Relaxed structures: amorphous Ge28Si17Te29Se26

A learned potential made each cell by melting and quenching, and DFT then relaxed it at 0 K.

A cell of the glass, with its volume free (28 Ge, 26 Se, 17 Si and 29 Te atoms), relaxed in r2SCAN+rVV10:
100
Lattice="14.419 0 0 0 14.419 0 0 0 14.419" pbc="T T T"
Te 4.115 2.793 0.129
Ge 1.647 8.679 0.088
Ge 6.573 3.744 0.294
Se 14.177 12.5 0.254
Te 9.556 6.279 0.834
Se 5.451 12.563 0.78
Si 8.36 0.771 0.883
Ge 6.915 6.122 1.1
Te 14.034 1.292 1.204
Si 13.913 3.774 1.52
Te 13.793 8.051 1.472
Se 8.053 2.845 1.888
Te 2.859 5.865 1.862
Ge 9.925 8.77 2.069
Se 7.491 9.462 2.208
Se 11.803 4.168 2.335
Si 14.028 11.988 2.48
Se 8.636 13.583 2.509
Si 6.353 13.334 2.698
Se 5.29 0.874 2.928
Ge 6.401 7.545 3.11
Si 0.241 9.78 3.075
Te 2.795 10.151 3.065
Se 11.846 12.272 3.103
Si 1.074 4.491 3.155
Ge 3.858 7.776 3.379
Si 0.135 1.053 3.618
Se 0.907 13.321 3.873
Te 2.179 2.447 4.128
Si 12.495 3.944 4.482
Se 6.024 12.032 4.539
Se 14.243 5.426 4.845
Te 5.19 3.839 4.898
Te 10.006 7.235 4.916
Ge 6.279 1.398 5.051
Te 8.908 1.559 5.146
Se 12.885 1.725 5.102
Si 7.488 7.201 5.24
Te 13.376 9.264 5.207
Si 12.068 11.457 5.245
Se 3.011 6.805 5.39
Se 9.894 11.014 5.819
Ge 10.811 4.844 5.983
Si 5.634 13.716 6.083
Ge 7.018 5.083 6.215
Se 3.365 14.088 6.251
Si 8.861 3.592 6.616
Se 6.873 8.967 6.596
Te 2.536 10.736 6.941
Si 3.106 8.301 7.11
Te 13.109 12.907 7.068
Ge 3.855 4 7.608
Ge 9.527 13.102 7.563
Ge 10.582 9.33 7.828
Si 5.253 8.092 8.009
Te 12.327 4.897 8.055
Te 6.8 12.97 8.136
Si 3.511 0.701 8.297
Se 1.492 1.865 8.277
Se 5.312 2.091 8.337
Ge 12.889 10.669 8.436
Te 5.964 5.662 8.552
Te 1.335 7.424 8.648
Se 8.621 3.369 8.843
Ge 0.861 10.028 8.864
Se 9.008 7.265 9.314
Te 9.531 11.193 9.62
Ge 10.901 3.379 9.694
Ge 10.542 0.804 9.803
Se 3.557 13.602 9.938
Te 5.307 9.644 9.993
Ge 1.027 13.667 10.145
Si 1.524 2.755 10.416
Ge 11.984 11.624 10.522
Se 3.438 3.922 10.634
Se 14.141 4.092 10.589
Si 10.185 6.811 11.091
Te 12.548 7.79 11.138
Te 1.547 11.158 11.315
Te 12.336 14.025 11.402
Se 10.569 4.625 11.782
Ge 3.968 8.208 11.757
Ge 9.163 0.91 11.968
Te 5.554 6.043 12.004
Te 7.756 13.161 12.041
Te 1.434 7.443 12.143
Te 7.26 2.923 12.233
Te 1.312 1.099 12.306
Ge 5.008 1.31 12.381
Ge 12.273 10.053 12.402
Ge 13.335 2.779 12.557
Ge 3.106 4.974 12.958
Ge 9.106 7.799 13.072
Ge 0.074 10.374 13.501
Ge 6.668 7.741 13.695
Te 9.996 10.162 13.796
Se 14.271 4.678 13.914
Te 4.78 9.499 13.912
Ge 6.467 14.393 13.961
Se 10.294 0.961 14.121

A cell of the glass, with its volume free (28 Ge, 26 Se, 17 Si and 29 Te atoms), relaxed in r2SCAN+rVV10:
100
Lattice="14.356 0 0 0 14.356 0 0 0 14.356" pbc="T T T"
Ge 4.742 10.237 0.096
Se 9.384 10.378 0.203
Te 5.897 12.746 0.158
Ge 13.515 4.679 0.412
Te 2.186 11.303 0.397
Si 9.988 5.982 0.931
Te 9.646 13.923 0.933
Te 12.894 12.022 1.038
Se 0.024 6.789 1.131
Te 1.378 0.635 1.279
Si 6.888 3.865 1.348
Si 8.859 8.589 1.482
Ge 2.214 5.93 1.607
Se 3.502 7.973 1.582
Si 10.475 11.713 1.73
Ge 12.137 0.337 1.804
Ge 3.524 13.182 1.778
Te 9.368 3.764 2.02
Se 5.976 5.78 2.07
Se 10.76 7.625 2.345
Se 5.695 2.27 2.466
Ge 0.461 10.567 2.54
Te 13.141 3.422 2.667
Se 7.207 9.398 2.823
Ge 8.347 1.132 3.401
Ge 2.568 4.511 3.624
Ge 1.688 2.146 3.798
Ge 5.103 4.337 3.849
Si 3.469 8.521 3.827
Se 10.463 11.02 3.945
Se 4.129 10.731 4.016
Ge 12.932 5.764 4.097
Se 0.869 12.419 4.152
Se 7.477 13.301 4.246
Te 11.092 0.547 4.441
Ge 1.107 8.284 4.429
Te 3.861 0.753 4.913
Si 7.111 8.422 4.916
Si 9.595 12.915 4.95
Se 8.591 6.607 5.019
Se 5 7.41 5.217
Te 1.104 5.721 5.439
Si 2.361 11.264 5.434
Te 7.97 2.604 5.758
Se 11.468 4.678 5.85
Te 0.209 1.987 5.999
Ge 6.418 4.863 5.983
Se 11.908 8.441 5.957
Se 7.335 10.136 6.326
Si 10.504 6.65 6.373
Se 1.594 9.468 6.555
Ge 5.682 1.645 6.743
Te 13.028 12.01 7.139
Ge 2.448 1.278 7.262
Te 4.164 3.901 7.393
Te 3.26 12.616 7.405
Si 9.577 12.965 7.401
Ge 5.474 9.401 7.908
Te 7.139 13.695 7.944
Te 10.851 0.592 8.344
Si 11.974 8.38 8.254
Se 6.872 7.469 8.575
Se 10.288 6.889 8.654
Se 14.037 7.608 8.847
Se 9.566 11.11 8.763
Si 11.77 10.645 8.857
Te 3.03 6.896 9.071
Ge 8.492 1.181 9.343
Te 8.065 3.765 9.31
Ge 2.03 11.21 9.332
Si 14.21 12.277 9.354
Se 0.153 0.201 9.637
Ge 5.473 4.063 9.832
Si 5.372 6.514 9.954
Ge 5.179 13.153 10.127
Te 6.428 10.767 10.32
Ge 2.734 9.057 10.483
Te 3.548 2.186 10.82
Ge 12.079 2.748 10.83
Se 12.782 11.269 10.836
Te 0.044 4.401 10.868
Ge 13.86 7.046 11.172
Si 1.728 0.414 11.336
Te 2.817 12.494 11.561
Te 8.698 0.058 11.714
Ge 4.725 9.52 11.914
Se 10.321 4.167 12.093
Se 5.526 7.256 12.124
Ge 6.068 14.212 12.246
Te 11.646 7.628 12.376
Te 1.214 8.456 12.493
Te 12.467 1.062 12.965
Te 6.81 3.521 13.168
Si 0.612 1.25 13.274
Ge 4.72 1.703 13.335
Ge 0.855 3.65 13.3
Ge 9.288 2.236 13.538
Si 11.516 5.439 13.623
Te 3.106 4.772 13.807
Se 8.25 7.038 14.247

A cell of the glass, with its volume free (28 Ge, 26 Se, 17 Si and 29 Te atoms), relaxed in r2SCAN+rVV10:
100
Lattice="14.5807 0 0 0 14.5807 0 0 0 14.5807" pbc="T T T"
Te 4.674 4.897 0.099
Ge 2.589 6.733 0.123
Te 14.224 8.514 0.201
Se 11.115 12.951 0.212
Ge 6.336 8.472 0.438
Se 0.212 0.728 0.466
Se 7.013 13.05 0.638
Se 1.479 11.822 0.699
Si 3.653 11.178 0.796
Si 2.007 14.048 1.059
Ge 0.867 7.06 2.01
Se 10.322 9.573 2.076
Se 11.72 1.635 2.179
Ge 7.796 5.898 2.168
Si 11.266 13.948 2.249
Te 7.06 1.605 2.256
Ge 14.072 4.939 2.407
Si 13.828 0.781 2.573
Si 5.677 9.065 2.737
Ge 5.533 5.033 2.778
Se 4.428 10.974 2.941
Te 9.663 4.307 3.063
Ge 9.009 7.854 3.235
Te 1.895 3.923 3.291
Ge 13.218 9.521 3.278
Se 13.238 13.283 3.288
Se 9.487 13.118 3.462
Te 2.616 14.372 3.492
Ge 5.05 2.721 3.749
Te 4.324 7.175 3.726
Te 1.334 9.002 3.707
Si 0.996 1.7 3.898
Se 7.562 9.794 3.999
Si 8.004 0.195 4.064
Te 12.953 7.155 4.55
Ge 10.464 7.195 5.153
Se 6.363 13.68 5.163
Si 8.606 3.783 5.34
Te 12.434 10.876 5.626
Te 6.218 4.111 5.845
Te 9.332 1.386 5.925
Si 7.143 9.68 6.335
Te 1.729 11.565 6.273
Ge 0.979 1.662 6.356
Si 10.015 5.239 6.5
Se 5.086 10.617 6.559
Ge 10.768 9.136 6.669
Te 12.124 3.872 6.876
Ge 14.508 9.675 7.007
Ge 6.655 0.719 7.062
Se 6.754 7.573 7.091
Te 3.206 0.501 7.267
Te 8.995 10.93 7.418
Se 1.085 3.708 7.53
Se 2.859 7.593 7.542
Te 13.877 14.554 7.577
Si 4.847 8.683 7.763
Si 1.501 13.287 8.015
Se 9.613 5.931 8.665
Te 6.64 13.192 8.802
Ge 11.878 8.783 8.881
Ge 2.898 2.821 8.997
Si 11.773 5.194 9
Se 13.33 6.855 9.159
Te 13.398 10.798 9.306
Ge 13.445 1.795 9.772
Si 2.984 7.762 9.844
Se 8.924 1.735 9.99
Se 4.85 9.089 9.992
Te 1.932 12.459 10.296
Si 7.598 14.571 10.603
Se 6.665 4.672 10.843
Te 3.043 5.435 10.816
Ge 10.705 8.459 11.028
Te 1.23 2.003 11.066
Te 8.077 8.61 11.131
Se 1.423 8.822 11.088
Te 11.719 3.913 11.182
Te 12.706 14.187 11.288
Si 7.557 2.763 11.595
Se 6.029 1.068 11.848
Se 9.136 13.192 11.764
Ge 0.779 14.085 12.139
Ge 11.525 6.383 12.202
Se 5.449 12.046 12.164
Ge 8.484 5.65 12.259
Ge 1.455 6.79 12.398
Te 11.788 10.171 12.663
Ge 10.733 0.288 13.203
Ge 13.785 6.44 13.202
Ge 7.615 11.943 13.21
Ge 8.052 9.559 13.577
Te 8.723 3.255 13.738
Te 3.968 9.035 13.974
Se 3.697 0.171 14.25
Si 4.945 12.822 14.266
Te 14.424 4.236 14.354
Ge 7.074 6.112 14.363
Ge 10.271 8.925 14.391
Se 10.605 6.559 14.48

A cell of the glass, with its volume free (28 Ge, 26 Se, 17 Si and 29 Te atoms), relaxed in r2SCAN+rVV10:
100
Lattice="14.4112 0 0 0 14.4112 0 0 0 14.4112" pbc="T T T"
Se 11.983 10.769 0.06
Si 9.655 2.517 0.16
Ge 12.18 8.211 0.151
Se 13.225 0.544 0.388
Te 1.95 3.045 0.534
Se 10.679 4.527 0.502
Se 8.715 12.657 0.614
Te 4.828 6.183 0.771
Te 4.852 13.206 0.763
Se 1.707 8.655 0.977
Si 6.803 11.503 1.117
Te 5.909 2.97 1.613
Se 0.755 11.82 1.609
Si 2.868 5.07 1.794
Se 13.684 5.719 1.946
Si 1.268 6.73 2.081
Si 14.278 13.886 2.077
Si 6.154 0.511 2.195
Se 9.872 1.566 2.242
Si 8.427 14.22 2.253
Ge 11.22 8.026 2.665
Se 1.612 0.714 2.989
Ge 3.116 12.659 3.053
Te 8.62 7.081 3.156
Se 4.238 10.053 3.165
Si 6.405 10.724 3.333
Se 11.097 10.235 3.766
Se 3.508 4.205 3.86
Ge 12.765 6.612 4.146
Te 12.707 13.868 4.06
Te 11.219 4.375 4.366
Te 5.003 0.17 4.477
Te 1.589 7.498 4.523
Ge 7.62 9.046 4.604
Te 9.043 13.409 4.567
Ge 6.607 12.547 4.878
Ge 0.582 0.121 5.147
Se 0.101 4.004 5.332
Si 9.691 6.043 5.3
Ge 13.938 11.133 5.441
Te 6.566 3.564 5.461
Si 2.119 5.157 5.468
Ge 3.699 9.254 5.549
Ge 9.804 9.689 5.682
Te 5.897 7.737 5.995
Se 1.603 12.614 6.1
Si 0.648 2.137 6.489
Se 10.551 7.631 6.693
Ge 7.608 1.088 6.846
Ge 8.524 4.522 6.759
Te 14.352 8.896 7.154
Te 3.026 1.919 7.289
Te 6.43 11.651 7.337
Te 9.982 2.397 7.617
Te 12.479 12.289 7.587
Ge 10.051 11.257 7.662
Ge 8.54 13.247 7.9
Te 3.154 5.984 7.965
Ge 5.588 3.668 8.066
Se 13.665 1.859 8.272
Se 13.677 5.57 8.781
Ge 4.341 12.908 8.785
Se 6.268 1.402 8.907
Te 3.116 10.478 8.89
Si 2.52 3.671 9.036
Se 7.609 5.081 8.975
Ge 13.655 10.416 9.135
Ge 1.007 7.243 9.357
Si 0.186 3.626 9.479
Te 7.719 8.72 9.924
Ge 9.877 10.197 9.915
Ge 9.027 3.318 9.956
Ge 1.112 11.572 10.35
Ge 1.203 14.133 10.262
Ge 8.219 13.294 10.352
Te 4.817 6.73 10.59
Te 12.075 9.028 10.66
Te 10.906 4.849 10.88
Te 3.851 3.105 11.05
Se 13.226 13.856 11.099
Ge 8.401 1.213 11.249
Te 5.764 12.621 11.186
Ge 3.711 8.96 11.322
Se 9.817 11.985 11.51
Se 14.262 2.951 11.631
Ge 6.029 9.949 11.552
Ge 1.822 3.984 12.533
Te 1.157 6.455 12.467
Se 0.983 10.252 12.48
Te 10.55 1.058 12.753
Se 6.551 1.356 12.755
Se 7.533 4.976 12.828
Te 2.179 14.231 12.796
Si 9.792 5.542 13.053
Si 14.191 13.658 13.126
Se 9.946 7.764 13.327
Ge 3.264 7.743 13.632
Si 14.028 11.467 13.873
Si 7.454 3.01 14.005
Te 6.734 9.466 14.13

A cell of the glass, with its volume free (28 Ge, 26 Se, 17 Si and 29 Te atoms), relaxed in r2SCAN+rVV10:
100
Lattice="14.5821 0 0 0 14.5821 0 0 0 14.5821" pbc="T T T"
Se 2.569 4.356 0.217
Si 2.36 6.608 0.223
Te 4.871 1.335 0.443
Te 0.37 1.35 0.566
Ge 14.149 3.966 0.69
Se 2.702 10.823 0.922
Si 3.967 8.94 0.996
Ge 8.423 13.919 1.259
Se 6.118 9.389 1.451
Si 11.302 9.41 1.559
Ge 9.499 2.754 1.692
Te 11.648 11.905 1.668
Te 6.179 4.979 1.779
Te 11.541 4.311 2.019
Se 10.268 0.558 2.206
Se 2.808 7.432 2.334
Se 9.297 8.737 2.504
Ge 7.41 2.908 2.935
Te 13.097 8.34 2.866
Ge 5.995 0.771 3.042
Si 5.786 11.069 3.025
Si 3.433 11.494 2.989
Se 2.691 13.683 3.029
Ge 3.762 4.719 3.057
Ge 7.782 12.399 3.089
Ge 10.846 6.751 3.639
Se 0.412 2.286 3.926
Ge 12.957 0.858 4.248
Ge 9.292 10.649 4.226
Te 13.957 12.726 4.467
Te 4.302 2.256 4.602
Se 8.204 6.237 4.627
Se 2.554 10.165 4.619
Si 8.05 4.059 4.925
Se 0.796 6.163 4.972
Te 6.636 9.906 5.155
Te 7.446 13.868 5.248
Te 4.82 6.18 5.301
Ge 1.819 13.552 5.294
Ge 1.319 1.432 5.955
Se 9.805 2.997 5.965
Ge 13.708 4.619 6.03
Ge 5.895 3.841 6.079
Ge 3.416 11.813 6.198
Si 2.538 5.596 6.271
Te 11.824 6.554 6.549
Ge 6.018 12.077 6.737
Te 13.384 1.374 6.938
Ge 12.974 11.965 6.891
Se 10.935 10.717 7.191
Ge 2.403 3.389 7.319
Si 10.204 4.779 7.375
Se 8.173 5.704 7.872
Te 14.5 10.205 8.056
Ge 4.788 3.202 8.22
Te 2.534 7.347 8.163
Si 2.138 11.42 8.201
Se 6.069 8.339 8.276
Ge 12.838 13.878 8.406
Se 0.346 4.108 8.545
Te 10.275 14.344 8.485
Te 5.671 0.799 8.627
Te 1.983 13.902 8.801
Ge 10.311 11.85 9.298
Te 7.69 11.622 9.438
Te 11.322 4.065 9.518
Si 0.991 6.022 9.656
Si 7.611 9.151 9.729
Se 9.772 8.371 9.761
Ge 4.72 7.467 10.143
Ge 8.082 4.984 10.173
Te 3.291 10.541 10.309
Te 9.134 2.629 10.353
Te 5.434 4.69 10.376
Ge 14.119 13.134 10.449
Se 13.744 7.044 10.536
Ge 3.204 13.069 10.974
Ge 4.862 0.336 11.127
Te 13.697 1.124 11.086
Ge 11.895 12.052 11.309
Si 8.843 7.024 11.376
Se 2.098 5.454 11.549
Te 3.017 2.142 11.647
Se 6.919 8.292 11.791
Te 7.254 14.335 12.09
Si 0.003 5.959 12.416
Se 12.419 9.966 12.434
Si 0.967 0.932 12.762
Te 10.715 13.909 12.771
Se 13.384 4.139 12.891
Te 1.622 13.105 13.017
Te 10.216 6.766 13.442
Se 3.935 7.775 13.612
Se 8.852 10.529 13.709
Si 10.763 9.249 13.833
Se 8.65 2.726 13.999
Ge 5.023 3.926 14.06
Si 7.282 0.923 14.333
Se 0.247 7.305 14.255
Si 9.824 12.433 14.561

A cell of the glass, with its volume free (28 Ge, 26 Se, 17 Si and 29 Te atoms), relaxed in r2SCAN+rVV10:
100
Lattice="14.4806 0 0 0 14.4806 0 0 0 14.4806" pbc="T T T"
Se 14.224 13.55 0.035
Ge 12.153 0.139 0.153
Te 9.167 2.263 0.163
Ge 4.662 8.87 0.177
Te 13.226 7.772 0.412
Ge 11.895 2.616 0.451
Se 9.917 5.964 0.495
Ge 6.031 6.89 0.61
Si 4.028 0.16 0.69
Se 3.798 2.398 0.725
Ge 1.307 2.227 0.961
Se 0.788 4.695 0.976
Ge 11.485 10.946 1.079
Ge 8.339 7.598 1.182
Te 6.549 14.104 1.186
Si 2.746 11.535 1.415
Se 10.538 13.222 1.355
Ge 4.414 5.283 1.683
Ge 6.728 11.32 1.789
Ge 1.008 7.845 1.894
Se 4.381 10.141 2.324
Se 2.821 13.616 2.349
Te 6.621 3.916 2.439
Te 0.602 10.625 2.4
Ge 11.816 7.32 2.657
Te 11.918 3.526 2.885
Si 14.277 4.493 3.022
Te 11.563 10.145 3.551
Si 6.875 14.296 3.75
Te 3.664 6.737 3.841
Te 8.238 7.8 3.795
Se 13.416 14.111 3.84
Te 1.697 3.091 3.981
Ge 11.164 13.047 4.043
Se 8.802 1.065 4.069
Si 7.269 5.452 4.257
Te 13.888 6.642 4.289
Te 7.353 11.937 4.373
Se 4.976 0.766 4.592
Se 8.967 4.495 5.502
Si 5.3 5.861 5.464
Si 8.23 2.361 5.91
Ge 4.466 10.254 6.041
Si 13.882 13.544 5.968
Si 5.965 1.893 6.306
Se 13.095 3.099 6.298
Te 0.126 11.099 6.341
Ge 0.922 2.447 6.385
Se 2.62 8.609 6.626
Ge 4.832 3.9 6.803
Se 1.178 0.125 6.903
Te 10.82 9.273 6.982
Se 11.842 13.462 7.083
Te 6.717 9.154 7.41
Si 5.599 6.888 7.53
Se 0.197 6.3 7.749
Ge 12.367 11.193 7.742
Se 9.349 1.877 7.86
Ge 2.663 3.506 7.922
Si 13.338 4.501 8.076
Te 3.818 12.079 8.082
Se 5.731 0.704 8.217
Te 11.045 5.405 8.339
Te 8.597 12.534 8.318
Si 3.527 7.443 8.361
Ge 1.742 10.457 8.72
Te 6.318 4.818 8.805
Si 7.892 0.389 8.881
Si 2.08 5.647 8.865
Ge 11.225 7.874 9.19
Se 13.932 2.873 9.593
Ge 5.621 10.562 9.562
Se 3.054 2.153 9.857
Ge 12.874 10.924 10.147
Se 13.285 8.547 10.288
Te 3.844 8.736 10.501
Te 0.516 12.332 10.545
Ge 8.205 11.157 10.592
Te 9.188 7.764 10.782
Si 1.339 3.243 10.885
Se 1.806 5.464 11.139
Si 7.596 0.799 11.205
Se 9.846 4.18 11.468
Te 10.951 11.488 11.798
Te 11.941 0.728 11.945
Ge 9.57 1.851 12.031
Se 6.162 2.211 12.033
Te 7.538 13.071 12.344
Ge 1.078 10.166 12.539
Ge 12.86 3.276 12.559
Ge 10.998 8.753 12.552
Se 0.701 2.115 12.754
Te 6.359 5.754 12.765
Te 3.391 13.911 12.865
Se 5.128 10.703 13.229
Ge 8.607 4.662 13.453
Si 2.963 11.506 13.522
Te 2.375 7.935 13.91
Te 9.229 9.851 14.448
Ge 13.854 11.113 14.465
